Relaxed point defects in Hf9N6C4 (Cmcm)

Each is one defect in a periodic cell, named by the atoms that it adds and removes. Nearby atoms may have rearranged, and its site needn't be the most stable one. Unless it was free, the lattice is the bulk crystal's, which may come from another functional.

One interstitial He atom (C24HeHf54N36), relaxed in r2SCAN with the lattice free:
115
Lattice="0 -10.6763 -0.0127 4.7955 -16.0144 -0.019 0 0.0323 27.1241" pbc="T T T"
Hf 3.198 -19.912 0.621
Hf 1.6 -14.572 0.633
Hf 0 -9.234 0.639
C 3.198 -13.14 1.338
C 1.593 -7.806 1.321
C 0.007 -2.468 1.328
Hf 4.795 -22.346 1.992
Hf 3.198 -17.013 2.001
Hf 1.601 -11.67 2.005
C 4.792 -26.246 2.702
C 1.604 -15.569 2.715
C 3.198 -20.913 2.762
Hf 3.198 -14.113 3.447
Hf 1.584 -8.802 3.448
Hf 0.016 -3.463 3.454
N 3.198 -17.935 3.942
N 4.793 -23.341 4.142
N 1.603 -12.664 4.155
Hf 4.776 -16.618 4.891
Hf 1.62 -5.942 4.903
Hf 3.198 -11.207 4.953
N 1.458 -9.861 5.321
N 0.143 -4.523 5.327
N 3.198 -15.134 5.373
He 3.198 -19.162 5.586
Hf 1.567 -13.879 6.626
Hf 0.033 -8.541 6.633
N 3.198 -12.408 6.732
N 1.58 -7.033 6.788
N 0.02 -1.695 6.795
Hf 3.198 -18.919 7.473
N 3.198 -15.063 8.06
N 1.589 -9.703 8.101
N 0.011 -4.365 8.108
Hf 3.198 -11.253 8.576
Hf 1.557 -5.78 8.622
Hf 0.044 -0.442 8.628
N 3.198 -17.939 9.318
N 4.777 -23.224 9.382
N 1.619 -12.548 9.394
Hf 3.198 -14.041 10.035
Hf 1.567 -8.719 10.13
Hf 0.033 -3.381 10.136
C 4.791 -26.186 10.698
C 3.198 -20.843 10.724
C 1.605 -15.51 10.711
Hf 4.788 -22.282 11.471
Hf 3.198 -16.945 11.469
Hf 1.608 -11.606 11.484
C 3.198 -13.085 12.148
C 1.596 -7.741 12.166
C 0.004 -2.403 12.172
Hf 4.789 -25.194 12.833
Hf 3.198 -19.856 12.844
Hf 1.607 -14.518 12.845
N 3.198 -15.994 13.552
N 1.599 -10.654 13.565
N 0.001 -5.315 13.571
Hf 3.198 -12.135 14.256
Hf 1.598 -6.797 14.255
Hf 0.002 -1.459 14.261
C 3.198 -18.903 14.949
C 1.601 -13.565 14.958
C 0 -8.227 14.964
Hf 3.198 -15.044 15.61
Hf 1.6 -9.703 15.623
Hf 0.001 -4.365 15.629
C 3.198 -11.137 16.376
C 1.599 -5.799 16.386
C 0.001 -0.46 16.393
Hf 3.198 -17.932 17.043
Hf 1.598 -12.595 17.048
Hf 0.002 -7.257 17.054
N 3.198 -14.068 17.741
N 1.599 -8.727 17.749
N 0.002 -3.389 17.755
Hf 3.198 -20.798 18.478
Hf 1.6 -15.458 18.485
Hf 0.001 -10.12 18.491
N 4.794 -22.269 18.977
N 3.198 -16.931 18.984
N 1.602 -11.592 18.99
N 3.198 -19.627 20.292
Hf 4.795 -18.173 20.284
N 1.6 -14.289 20.3
Hf 3.198 -12.832 20.289
N 0 -8.951 20.306
Hf 1.601 -7.497 20.297
N 3.198 -16.942 21.602
N 1.597 -11.601 21.61
N 0.003 -6.263 21.616
Hf 3.198 -20.804 22.098
Hf 1.599 -15.468 22.1
Hf 0.002 -10.13 22.106
N 3.198 -14.086 22.865
N 1.6 -8.747 22.868
N 0.001 -3.409 22.875
Hf 3.198 -17.95 23.536
Hf 1.6 -12.609 23.538
Hf 0.001 -7.271 23.544
C 3.198 -11.156 24.227
C 1.599 -5.82 24.235
C 0.002 -0.482 24.242
Hf 3.198 -15.059 24.964
Hf 1.601 -9.723 24.977
Hf 0 -4.385 24.984
C 3.198 -18.926 25.641
C 1.6 -13.585 25.644
C 0.001 -8.247 25.65
Hf 3.198 -12.157 26.339
Hf 1.599 -6.819 26.342
Hf 0.001 -1.481 26.349
N 3.198 -16.01 27.019
N 1.601 -10.681 27.058
N 0 -5.343 27.064
